Relaxed surfaces of KNbO3 (P-1)

Miller indices refer to the conventional cell with roughly a = 5.1 Å, b = 8.1 Å, c = 8.6 Å, alpha = 114.3°, beta = 93.5°, gamma = 94.7°. A slab's termination, or an adsorbate's site, needn't be the most stable one. Unless it was free, the lattice is the bulk crystal's, which may come from another functional.

A (1-20) slab (16 K, 16 Nb and 48 O atoms), relaxed in r2SCAN with the first 34 atoms held:
80
Lattice="8.6985 0 0 3.9729 11.7986 0 0 0 27.8932" pbc="T T F"
O 7.666 0.208 11.617
O 10.359 9.356 11.61
O 8.799 11.735 11.823
Nb 5.635 4.802 12.193
K 1.672 4.338 12.327
Nb 4.305 1.778 12.363
Nb 7.756 2.102 12.373
K 3.668 7.839 12.368
K 8.017 7.839 12.368
K 5.663 11.341 12.409
Nb 10.399 10.877 12.542
O 7.235 3.944 12.912
O 4.395 3.672 13.118
O 5.675 6.323 13.126
O 9.186 1.992 13.428
O 6.292 1.298 13.601
O 12.017 10.488 13.797
O 3.712 1.231 14.096
O 9.437 10.421 14.292
O 6.542 9.727 14.465
O 10.054 5.396 14.767
O 11.334 8.048 14.775
O 8.494 7.775 14.981
Nb 5.33 0.843 15.351
K 1.367 0.378 15.485
K 3.362 3.88 15.526
K 7.712 3.88 15.526
Nb 7.973 9.618 15.521
Nb 11.423 9.941 15.53
K 5.358 7.381 15.566
Nb 10.094 6.917 15.7
O 10.902 11.783 16.07
O 5.369 2.364 16.284
O 8.063 11.511 16.276
O 3.069 5.788 8.153
O 5.9 10.035 8.216
O 6.133 6.553 8.255
O 7.953 4.195 8.38
O 6.62 1.365 8.552
O 5.17 3.899 8.762
K 1.933 3.565 9.135
Nb 4.548 5.792 9.111
O 8.057 7.882 9.059
K 10.637 8.076 9.13
Nb 6.147 8.569 9.228
K 3.999 11.73 9.188
Nb 6.7 2.942 9.346
Nb 7.956 5.915 9.264
K 8.156 11.44 9.335
O 4.425 7.755 9.692
O 9.504 5.855 10.176
O 8.338 2.634 10.607
O 6.764 5.414 10.608
O 4.11 5.259 10.931
O 6.439 9.318 10.852
O 5.781 2.601 11.136
O 2.89 1.858 11.273
O 4.141 9.861 16.62
O 9.948 9.118 16.757
O 9.29 2.401 17.041
O 2.92 6.46 16.962
O 8.965 6.305 17.286
O 7.391 9.085 17.286
O 6.225 5.865 17.717
O 2.605 3.965 18.202
Nb 9.029 8.778 18.547
K 7.573 0.279 18.558
Nb 7.773 5.804 18.629
Nb 9.582 3.151 18.665
K 7.004 11.787 18.705
K 5.091 3.643 18.763
O 7.671 3.837 18.834
Nb 2.482 5.927 18.782
K 5.097 8.154 18.758
O 10.559 7.82 19.131
O 9.109 10.354 19.342
O 7.776 7.524 19.513
O 9.595 5.166 19.639
O 1.13 1.685 19.678
O 3.961 5.931 19.74

A (10-2) slab (16 K, 16 Nb and 48 O atoms), relaxed in r2SCAN with the first 32 atoms held:
80
Lattice="8.1394 0 0 3.672 12.1677 0 0 0 28.9153" pbc="T T F"
O 2.595 5.131 12.102
K 6.634 10.174 12.082
O 7.445 2.459 12.213
Nb 8.91 3.477 12.154
O 2.228 2.032 12.519
K 0 0 12.821
K 5.906 6.084 12.821
O 9.584 10.136 13.124
O 4.366 9.708 13.43
O 9.217 7.037 13.541
Nb 2.901 8.691 13.488
K 5.177 1.994 13.561
O 9.243 3.991 13.97
O 3.711 6.994 14.013
Nb 2.63 5.331 14.165
O 7.387 11.761 14.325
O 3.987 4.259 14.591
Nb 8.745 10.689 14.75
O 7.663 9.027 14.903
O 10.271 12.03 14.945
K 2.525 1.858 15.354
Nb 8.473 7.329 15.427
O 10.297 8.983 15.375
O 7.008 6.312 15.485
O 1.791 5.884 15.792
K 7.702 3.853 16.094
K 5.469 9.936 16.094
O 5.475 1.821 16.396
O 8.397 1.393 16.703
Nb 6.932 0.376 16.761
K 4.74 5.847 16.834
O 8.78 10.889 16.813
O 8.377 4.021 7.722
O 0.673 1.295 7.851
Nb 1.498 2.96 8.342
O 3.102 4.108 8.373
O 5.594 10.402 8.422
K 7.255 5.98 8.917
O 2.908 1.301 9.025
Nb 4.893 11.918 9.037
K 3.975 8.441 9.313
K 6.334 1.79 9.508
O 11.322 11.465 9.482
O 1.907 6.223 9.834
Nb 3.394 4.84 10.145
O 4.808 5.92 10.053
O 1.329 3.179 10.225
K 9.278 10.319 10.424
O 4.13 3.186 10.79
Nb 3.163 1.408 10.93
O 7.928 7.922 10.923
O 5.486 12.083 10.886
O 4.613 0.435 11.332
Nb 9.237 6.819 11.463
O 8.103 5.196 11.628
O 2.606 8.17 11.654
O 8.768 7.851 17.262
O 3.272 10.824 17.287
Nb 10.277 9.201 17.452
O 3.089 3.417 17.583
Nb 4.54 2.444 17.985
O 5.888 3.937 18.03
O 3.447 8.098 17.992
O 3.572 0.667 18.125
K 2.097 5.701 18.492
O 6.374 0.674 18.691
Nb 7.981 11.18 18.77
O 6.567 10.1 18.863
O 9.468 9.797 19.081
K 1.368 2.063 19.408
O 8.191 4.555 19.434
K 7.4 7.579 19.602
O 4.794 2.552 19.891
Nb 6.482 4.103 19.878
K 4.12 10.04 19.998
O 5.78 5.619 20.494
O 8.272 11.912 20.543
Nb 6.205 0.892 20.573
O 7.03 2.558 21.064
O 11.137 11.999 21.193

A (100) slab (12 K, 12 Nb and 36 O atoms), relaxed in r2SCAN with the first 27 atoms held:
60
Lattice="8.1394 0 0 -3.5935 7.9215 0 0 0 31.0657" pbc="T T F"
K -1.505 6.343 12.251
O 4.366 4.966 12.626
O 1.444 5.461 12.807
O -0.476 3.366 12.893
O 2.158 2.951 13.122
O 0.667 0.766 13.233
O 3.55 0.405 13.804
Nb 0.606 4.429 14.18
K 5.469 2.894 14.315
K 3.672 6.855 14.315
Nb 2.193 1.36 14.45
O -0.752 5.384 14.826
O 2.131 5.022 15.398
O 0.64 2.837 15.508
O 3.274 2.423 15.738
O 1.354 0.328 15.824
O 6.571 0.822 16.004
K 0.71 7.367 16.38
Nb -0.103 1.443 16.812
Nb 2.464 3.812 16.845
K -1.942 5.809 17.277
O 3.93 4.433 17.653
O 1.007 4.927 17.833
O -0.913 2.832 17.919
O 1.721 2.418 18.149
O 0.23 0.233 18.259
O -0.48 7.793 18.831
O 2.196 5.709 7.524
O 2.132 2.854 8.222
K 3.158 7.805 8.485
Nb 1.521 4.684 8.789
O -0.231 4.99 8.84
O 4.252 0.89 9.051
K 6.014 3.404 9.342
Nb 2.86 1.836 9.653
O 2.588 5.552 10.3
O 1.772 0.72 10.709
O 1.28 3.304 10.659
O 7.084 1.411 10.84
O 3.884 2.953 10.826
K 1.412 7.854 11.508
Nb 0.371 1.982 11.76
Nb 2.874 4.382 11.817
Nb 0.12 3.908 19.221
Nb 1.73 0.848 19.421
K 5.166 2.396 19.521
K 3.377 6.237 19.57
O -1.292 4.806 19.81
O 0.292 2.278 20.354
O 1.457 4.619 20.685
O 2.877 1.864 20.805
O -2.612 7.673 20.882
O 6.212 0.588 21.326
K 0.32 7.055 21.344
Nb 1.889 3.146 21.821
Nb -0.272 0.715 22.05
O 0.547 2.331 22.921
O 3.084 3.84 22.931
O 4.26 7.508 23.42
K 5.038 5.163 23.681
